Relaxed structures: amorphous Co83B12Nb5

A learned potential made each cell by melting and quenching, and DFT then relaxed it at 0 K.

A cell of the glass, with its volume free (12 B, 83 Co and 5 Nb atoms), relaxed in r2SCAN:
100
Lattice="10.2036 0 0 0 10.2036 0 0 0 10.2036" pbc="T T T"
Co 8.198 5.741 0.262
Co 9.637 7.758 0.316
Co 2.719 2.508 0.422
Co 9.169 1.784 0.557
Co 5.873 5.983 0.611
Co 6.825 1.296 0.656
Co 1.313 0.684 0.81
Co 6.598 3.638 0.846
Co 8.388 9.627 0.989
Co 4.267 4.245 1.212
Co 5.446 9.679 1.239
Co 1.929 4.507 1.308
Co 4.699 1.818 1.434
Co 9.469 4.133 1.691
Co 3.17 9.62 1.835
Co 1.563 6.755 1.942
Nb 4.1 7.203 1.957
Co 0.782 8.948 2.146
Co 0.866 2.54 2.215
Co 9.425 6.467 2.254
Nb 6.984 7.594 2.338
Co 7.34 5.061 2.584
B 5.379 5.383 2.601
Co 9.706 0.73 2.665
Co 7.858 2.515 2.726
Co 7.075 0.297 2.798
Co 3.135 2.938 2.965
Co 5.542 3.329 3.16
Co 2.134 0.853 3.289
Co 8.947 8.725 3.335
Co 1.028 4.825 3.423
Co 4.775 0.931 3.485
Co 3.491 5.198 3.499
B 9.092 4.881 3.64
Co 5.008 8.887 3.628
Co 2.699 7.882 3.916
Co 0.404 7.12 4.128
Co 9.592 2.895 4.212
Co 5.604 6.523 4.317
Co 8.203 6.582 4.537
Co 7.034 9.173 4.695
Co 8.711 0.678 4.798
Co 6.601 1.819 4.758
Co 1.649 2.996 4.804
Co 7.483 4.19 4.783
Nb 0.787 9.581 4.769
Co 3.363 10.007 5.019
B 3.655 6.275 5.143
Co 5.118 4.314 5.219
Co 3.973 2.219 5.269
Co 10.007 4.928 5.49
Co 8.959 8.493 5.843
B 10.133 1.615 5.934
B 6.779 5.79 5.867
Co 4.221 8.063 5.861
Co 1.925 7.063 5.999
Co 2.618 4.72 6.127
B 10.151 6.902 6.094
Co 5.485 10.084 6.144
Co 1.869 1.143 6.189
Co 8.454 2.836 6.406
Co 6.649 7.726 6.356
Co 4.906 6.006 6.846
Co 6.037 2.118 6.925
Co 7.785 0.528 7.011
Co 0.647 3.242 7.049
Co 8.503 6.276 6.976
B 2.604 2.769 7.071
Co 10.191 10.086 7.105
Co 4.37 3.625 7.328
Co 6.729 4.324 7.265
Co 3.968 1.053 7.506
Co 0.78 5.575 7.587
Nb 2.439 9.212 7.656
Co 3.043 6.682 8.029
Co 0.363 7.793 8.043
Co 5.203 8.442 7.952
Co 9.544 1.773 8.287
Co 9.017 4.386 8.363
Nb 8.111 8.581 8.376
Co 6.613 6.44 8.508
Co 1.628 1.369 8.603
B 3.289 2.494 8.725
Co 2.378 4.3 8.701
Co 6.036 0.259 8.828
Co 7.436 2.489 8.835
B 9.177 6.434 8.853
Co 4.879 4.87 9.113
B 7.045 4.509 9.278
B 8.143 0.564 9.375
Co 5.107 2.456 9.425
Co 10.15 9.888 9.501
Co 3.622 0.402 9.812
Co 0.504 3.264 9.849
Co 4.086 8.273 9.861
Co 0.538 5.701 10.025
Co 6.457 8.152 10.139
Co 1.793 8.283 10.149
B 8.511 3.684 10.162
Co 3.047 6.057 10.196

A cell of the glass, with its volume free (12 B, 83 Co and 5 Nb atoms), relaxed in r2SCAN:
100
Lattice="10.1958 0 0 0 10.1958 0 0 0 10.1958" pbc="T T T"
Co 8.516 0.228 0.018
Co 2.629 9.89 0.029
Co 5.525 4.784 0.105
Co 2.861 7.423 0.16
Co 7.341 2.345 0.274
Co 9.17 4.295 0.305
Co 4.612 1.107 0.509
Co 0.72 0.72 0.729
B 9.769 9.021 0.742
Co 1.279 3.169 1.007
B 3.831 5.658 1.003
Co 1.609 5.585 1.097
Co 6.312 9.873 1.136
Co 3.622 3.582 1.17
Co 8.026 8.149 1.277
Nb 5.528 7.272 1.364
Co 7.255 4.625 1.528
Co 1.12 8.22 1.572
Co 9.282 2.299 1.666
Co 2.812 1.395 1.818
Co 9.276 6.074 1.83
Co 5.744 2.779 1.882
Co 3.704 9.217 2.05
Co 7.42 1.195 2.531
Co 3.231 6.876 2.537
Co 9.541 10.094 2.451
B 1.513 10.123 2.568
Co 0.163 4.167 2.808
Co 5.041 4.917 2.777
Co 5.157 0.696 3.094
Co 7.279 6.395 3.053
Co 1.004 1.883 3.239
Co 2.508 4.596 3.205
Co 0.914 6.393 3.278
Co 9.262 7.954 3.342
Co 6.776 8.925 3.268
Co 3.859 2.731 3.438
Co 8.048 3.644 3.417
Co 1.745 8.484 3.735
Co 2.949 0.384 4.071
Co 5.246 6.955 4.075
B 3.698 8.314 4.069
Co 9.03 1.462 4.232
Co 9.1 5.624 4.242
B 8.472 9.649 4.241
Co 6.017 2.915 4.315
Co 0.494 10.054 4.727
Co 6.89 0.728 4.931
Co 2.696 6.548 4.872
Co 10.116 3.289 5.041
Co 2.321 3.055 5.117
Co 6.709 5.105 5.145
Co 5.068 9.418 5.111
Co 4.251 4.654 5.195
Co 0.994 5.162 5.41
Co 4.518 1.523 5.481
Co 0.06 7.587 5.452
Nb 7.4 7.741 5.489
B 4.301 7.616 5.66
Co 7.938 2.921 5.767
Co 2.714 8.809 5.988
Co 2.126 1.018 6.225
B 5.411 6.35 6.157
Co 8.766 9.805 6.265
Co 8.85 5.639 6.442
Co 10.044 1.559 6.585
B 2.646 4.72 6.593
B 7.278 4.329 6.965
Co 0.701 9.265 7.02
Co 6.533 10.026 7.012
Co 6.117 2.343 7.084
Co 3.601 6.373 7.109
Co 3.699 2.931 7.17
Co 1.394 3.229 7.397
Co 5.175 8.244 7.359
Co 5.311 4.648 7.504
Co 9.336 3.75 7.606
Co 6.907 6.355 7.643
Nb 1.065 6.452 7.576
Co 9.007 7.722 7.766
Nb 4.011 0.464 7.907
Co 8.179 1.514 7.971
Co 2.851 8.368 8.277
B 8.308 9.658 8.265
Co 1.261 0.793 8.4
B 9.073 5.638 8.574
Co 7.332 4.054 8.914
Co 6.338 0.662 9.135
Nb 3.165 4.747 9.079
Co 4.962 6.692 9.139
Co 5.094 2.786 9.22
Co 0.768 4.599 9.21
Co 6.848 8.46 9.16
Co 0.702 8.837 9.286
Co 9.915 2.27 9.386
Co 2.638 2.181 9.538
B 8.826 8.451 9.585
Co 4.684 9.003 9.763
Co 7.623 6.315 9.939
Co 10.084 6.796 10.003

A cell of the glass, with its volume free (12 B, 83 Co and 5 Nb atoms), relaxed in r2SCAN:
100
Lattice="10.1739 0 0 0 10.1739 0 0 0 10.1739" pbc="T T T"
Co 6.803 0.464 0.177
Co 4.408 1.393 0.216
B 2.424 1.98 0.539
Co 7.769 5.815 0.612
Nb 9.207 9.756 0.911
Co 6.95 8.157 1.098
Co 9.386 7.239 1.193
Co 2.224 10.151 1.402
Co 4.71 3.716 1.542
Co 3.181 7.858 1.461
Co 4.875 9.642 1.47
Co 0.546 1.843 1.631
Co 8.322 2.023 1.629
Co 5.595 6.119 1.563
Co 2.224 3.713 1.657
Co 1.274 6.175 1.692
Co 5.954 1.737 1.927
Co 7.11 4.067 1.89
Co 9.785 4.452 1.859
Co 3.516 5.553 2.388
Co 3.526 1.664 2.499
Co 0.943 8.553 2.451
Co 7.12 9.985 2.503
B 8.65 8.391 2.791
Co 7.495 6.642 2.987
B 1.89 2.594 3.408
Co 9.914 6.498 3.416
Nb 5.055 7.711 3.378
Co 3.341 9.483 3.404
Co 9.157 0.456 3.524
B 5.173 2.659 3.523
Co 1.344 0.643 3.614
Co 9.884 2.76 3.654
Co 1.254 4.642 3.7
Co 5.794 4.748 3.73
Co 2.324 7.071 3.738
Co 7.34 2.491 3.769
Co 8.396 4.64 3.887
Co 3.535 3.621 4.042
Co 5.486 0.544 4.067
B 3.898 5.687 4.316
Co 9.967 8.63 4.417
Co 7.414 8.742 4.476
B 7.476 0.631 4.564
Co 3.353 1.212 4.957
Co 6.255 6.583 5.294
Co 8.578 6.682 5.326
Co 1.421 2.658 5.409
Co 5.781 2.672 5.524
Co 0.866 6.519 5.535
Nb 2.182 8.932 5.555
Co 8.782 2.214 5.726
Co 9.982 4.427 5.68
B 8.632 9.836 5.715
Co 0.287 0.477 5.751
Co 2.427 4.854 5.771
Co 4.865 4.787 5.893
Co 3.628 6.875 5.9
Nb 5.136 8.838 5.974
Co 7.432 4.434 6.082
B 4.928 1.041 6.195
Co 6.854 0.479 6.414
B 2.039 1.054 6.614
Co 9.992 8.333 6.669
Co 3.521 2.832 6.816
B 7.367 6.316 7.037
Co 7.582 8.336 6.975
Co 3.628 0.092 7.296
Co 9.344 6.122 7.487
Co 5.484 6.74 7.641
Co 9.009 0.115 7.711
Co 0.463 1.879 7.67
Co 7.461 2.519 7.676
Co 5.514 3.805 7.819
Co 1.488 4.266 7.805
Co 3.637 5.351 7.803
Co 1.463 6.879 7.801
Co 9.366 3.77 7.87
Co 1.382 9.562 7.932
Co 3.447 7.965 8.07
Co 5.298 1.519 8.228
B 7.2 0.632 8.426
Co 7.413 4.92 8.533
Co 5.716 9.248 8.486
Co 2.603 1.71 8.635
Co 9.522 8.132 8.969
Co 7.267 7.251 9.098
B 7.762 9.252 9.113
Co 8.909 1.698 9.482
Co 3.69 3.503 9.512
Co 3.318 9.636 9.613
Co 5.361 5.247 9.668
Co 0.042 5.712 9.673
Co 0.878 0.621 9.763
Co 0.868 3.256 9.849
Co 6.47 2.903 9.97
Nb 2.693 5.778 9.995
Co 4.893 7.638 10.02
Co 1.366 8.143 10.087
Co 8.718 3.806 10.156

A cell of the glass, with its volume free (12 B, 83 Co and 5 Nb atoms), relaxed in r2SCAN:
100
Lattice="10.1862 0 0 0 10.1862 0 0 0 10.1862" pbc="T T T"
Co 5.421 1.012 0.519
Co 2.611 6.359 0.483
Co 6.934 8.901 0.469
Nb 2.819 0.615 0.623
Co 8.682 5.094 0.592
Co 5.182 7.003 0.552
B 7.789 3.296 0.687
Co 0.881 4.779 0.841
Nb 8.032 0.973 0.998
Co 9.763 2.836 1.042
Co 9.285 8.651 1.079
Co 4.289 2.953 1.192
Co 6.212 4.676 1.164
Co 1.49 8.39 1.198
B 2.761 4.318 1.252
Co 0.384 0.492 1.542
Co 7.574 6.835 1.458
B 6.305 2.602 1.578
B 3.521 7.88 1.56
Co 4.916 9.338 1.719
Co 0.104 6.619 2.034
Co 4.139 5.387 2.145
Co 1.774 2.582 2.153
Co 7.765 3.564 2.789
Co 3.993 1.288 2.94
B 3.505 3.597 2.865
Co 9.94 4.4 2.869
Co 6.934 8.521 2.932
Co 6.455 1.108 3.022
Co 2.355 6.989 2.965
B 8.95 7.892 3.005
Co 6.228 5.818 3.15
Co 2.876 9.3 3.11
Co 8.666 10.029 3.146
Co 4.702 7.463 3.184
Co 1.937 4.735 3.309
Co 0.518 8.854 3.306
Co 9.628 2.07 3.365
Co 5.45 3.421 3.482
Co 8.442 6.11 3.631
Co 1.512 0.871 3.674
Co 5.034 9.586 4.073
Co 3.091 2.771 4.599
Nb 0.657 6.535 4.742
Nb 3.887 5.521 4.823
Co 7.501 2.381 5.037
Co 9.219 4.114 5.037
Co 7.182 10.088 5.041
Co 9.542 0.555 5.125
Co 5.27 1.461 5.101
Co 6.967 4.875 5.124
Co 3.373 8.032 5.107
Co 8.898 8.258 5.14
Nb 6.311 7.459 5.324
Co 3.204 0.232 5.398
B 8.712 6.081 5.579
Co 1.224 9.023 5.572
Co 1.45 4.147 5.655
Co 1.325 1.602 5.882
Co 5.276 3.601 5.944
Co 5.249 9.5 6.463
B 4.353 7.338 6.696
Co 3.585 2.067 6.779
Co 9.617 2.656 6.811
Co 2.145 6.52 6.753
Co 8.059 0.908 6.974
Co 5.565 5.713 7.044
Co 10.038 5.296 7.134
Co 7.818 6.473 7.208
Co 7.809 8.825 7.206
Co 0.087 0.053 7.294
Co 3.46 4.421 7.276
Co 6.015 1.954 7.421
Co 7.542 3.973 7.44
Co 0.043 7.784 7.419
Co 2.816 8.738 7.421
Co 1.555 3.068 7.733
B 5.387 3.965 8.074
Co 2.161 0.797 8.158
Co 4.368 0.206 8.402
Co 5.798 7.959 8.369
Co 3.86 6.565 8.509
Co 1.788 5.212 8.745
Co 6.68 0.17 8.773
B 8.672 5.502 8.756
B 1.925 7.379 8.819
Co 8.307 2.189 8.922
Co 4.025 2.437 8.99
Co 9.904 3.891 9.054
Co 8.9 9.732 9.114
Co 6.574 5.606 9.233
Co 8.164 7.443 9.339
Co 0.984 9.172 9.317
Co 0.29 1.394 9.417
Co 6.24 3.01 9.629
Co 4.254 4.709 9.809
Co 0.165 6.719 9.754
Co 3.401 8.528 9.835
B 5.189 9.323 9.873
Co 2.022 3.009 9.99
